Relaxed surfaces of Hf2Ag (I4/mmm)

Miller indices refer to the conventional cell with roughly a = 3.2 Å, c = 11.9 Å. A slab's termination, or an adsorbate's site, needn't be the most stable one. Unless it was free, the lattice is the bulk crystal's, which may come from another functional.

A (103) slab with F added as an adsorbate (Ag8FHf16), relaxed in r2SCAN with the first 12 atoms held:
25
Lattice="6.4111 0 0 -1.6028 7.6669 0 0 0 22.5203" pbc="T T F"
Hf 0 1.117 6.297
Hf 3.206 1.117 6.297
Ag 1.603 3.668 6.34
Ag 4.808 3.668 6.34
Hf 0 6.234 6.324
Hf 3.206 6.234 6.324
Ag 1.603 1.635 8.718
Ag 4.808 1.635 8.718
Hf 0 4.199 8.751
Hf 3.206 4.199 8.751
Hf 1.603 6.795 8.82
Hf 4.808 6.795 8.82
Hf -0.01 2.131 11.214
Hf 3.212 2.142 11.221
Hf 1.596 4.732 11.259
Hf 4.812 4.743 11.26
Ag 0.007 7.295 11.296
Ag 3.196 7.307 11.346
Ag 3.194 5.236 13.645
Hf 0.067 0.1 13.72
Hf 3.131 0.116 13.719
Hf 1.592 2.725 13.67
Hf 4.815 2.784 13.705
Ag 0.002 5.29 13.712
F 4.807 0.831 14.891

A (103) slab with F added as an adsorbate (Ag8FHf16), relaxed in r2SCAN with the first 12 atoms held:
25
Lattice="6.4111 0 0 -1.6028 7.6669 0 0 0 22.5203" pbc="T T F"
Hf 0 1.117 6.297
Hf 3.206 1.117 6.297
Ag 1.603 3.668 6.34
Ag 4.808 3.668 6.34
Hf 0 6.234 6.324
Hf 3.206 6.234 6.324
Ag 1.603 1.635 8.718
Ag 4.808 1.635 8.718
Hf 0 4.199 8.751
Hf 3.206 4.199 8.751
Hf 1.603 6.795 8.82
Hf 4.808 6.795 8.82
Hf 0.004 2.132 11.237
Hf 3.201 2.14 11.178
Hf 1.608 4.734 11.277
Hf 4.801 4.722 11.276
Ag -0.041 7.275 11.274
Ag 3.249 7.273 11.286
Hf 3.208 0.14 13.598
Hf 1.635 2.702 13.727
Hf 4.77 2.693 13.723
Ag -0.021 5.298 13.653
Ag 3.22 5.269 13.688
Hf -0.007 0.165 13.798
F -0.001 2.002 15.077

A (103) slab with F added as an adsorbate (Ag8FHf16), relaxed in r2SCAN with the first 12 atoms held:
25
Lattice="6.4111 0 0 -1.6028 7.6669 0 0 0 22.5203" pbc="T T F"
Hf 0 1.117 6.297
Hf 3.206 1.117 6.297
Ag 1.603 3.668 6.34
Ag 4.808 3.668 6.34
Hf 0 6.234 6.324
Hf 3.206 6.234 6.324
Ag 1.603 1.635 8.718
Ag 4.808 1.635 8.718
Hf 0 4.199 8.751
Hf 3.206 4.199 8.751
Hf 1.603 6.795 8.82
Hf 4.808 6.795 8.82
Hf -0.004 2.134 11.173
Hf 3.206 2.127 11.221
Hf 1.602 4.734 11.258
Hf 4.806 4.738 11.252
Ag 0.022 7.315 11.343
Ag 3.182 7.316 11.342
Ag -0.012 5.272 13.633
Ag 3.215 5.257 13.633
Hf -0.003 0.168 13.66
Hf 1.567 2.712 13.654
Hf 4.838 2.718 13.657
Hf 3.206 0.132 14.014
F 1.613 7.609 15.904
